Relaxed surfaces of LiCa2Ni2 (R-3m)

Miller indices refer to the conventional cell with roughly a = 3.9 Å, c = 28.2 Å. A slab's termination, or an adsorbate's site, needn't be the most stable one. Unless it was free, the lattice is the bulk crystal's, which may come from another functional.

A (0001) slab (4 Ca, 2 Li and 4 Ni atoms, net moment 0.7 μB), relaxed in r2SCAN with the first 4 atoms held:
10
Lattice="3.9315 0 0 -1.9657 3.4048 0 0 0 30.9983" pbc="T T F"
Ni 0 0 12.201
Ni 0 2.27 12.223
Ca 1.966 1.135 14.084
Li 0 2.27 16.914
Li 0 0 7.484
Ca 1.966 1.135 10.325
Ca 0 0 19.779
Ni 1.966 1.135 21.67
Ni 0 2.27 21.658
Ca 0 0 23.473

A (0001) slab (2 Ca, 1 Li and 2 Ni atoms, net moment 0.3 μB), relaxed in RPBE with the first 3 atoms held:
5
Lattice="4.026 0 0 -2.013 3.4866 0 0 0 21.5978" pbc="T T F"
Ca 0 0 6.324
Ni 0 2.324 8.141
Ni 2.013 1.162 8.168
Ca 0 0 10.073
Li 2.013 1.162 12.918

A (0001) slab with N added as an adsorbate (6 Ca, 3 Li, 1 N and 6 Ni atoms, net moment 1.2 μB), relaxed in RPBE with the first 6 atoms held:
16
Lattice="0 6.9732 0 -6.039 3.4866 0 0 0 21.5978" pbc="T T F"
Li -2.013 1.162 6.202
Li -4.026 4.649 6.202
Li 0 4.649 6.202
Ca 0 0 9.048
Ca -2.013 3.487 9.048
Ca -4.026 6.973 9.048
Ni -1.985 1.146 10.856
Ni -0.028 4.633 10.856
Ni -4.026 4.681 10.856
Ni 0 2.324 10.977
Ni -2.013 5.811 10.977
Ni -4.026 2.324 11.091
Ca -5.974 3.449 12.913
Ca -2.078 3.449 12.913
Ca -4.026 7.048 12.913
N -4.026 2.324 12.993

A (0001) slab with N added as an adsorbate (6 Ca, 3 Li, 1 N and 6 Ni atoms, net moment 1.6 μB), relaxed in RPBE with the first 6 atoms held:
16
Lattice="0 6.9732 0 -6.039 3.4866 0 0 0 21.5978" pbc="T T F"
Li -2.013 1.162 6.202
Li -4.026 4.649 6.202
Li 0 4.649 6.202
Ca 0 0 9.048
Ca -2.013 3.487 9.048
Ca -4.026 6.973 9.048
Ni -2.023 1.177 10.905
Ni -4.012 2.327 10.916
Ni -4.043 4.65 10.905
Ni -6.035 5.797 10.916
Ni -2.054 5.834 11.11
Ni -6.007 8.117 11.094
N -1.004 5.228 12.485
Ca -4.035 6.978 12.801
Ca -2.101 3.34 12.946
Ca -5.956 3.636 12.946
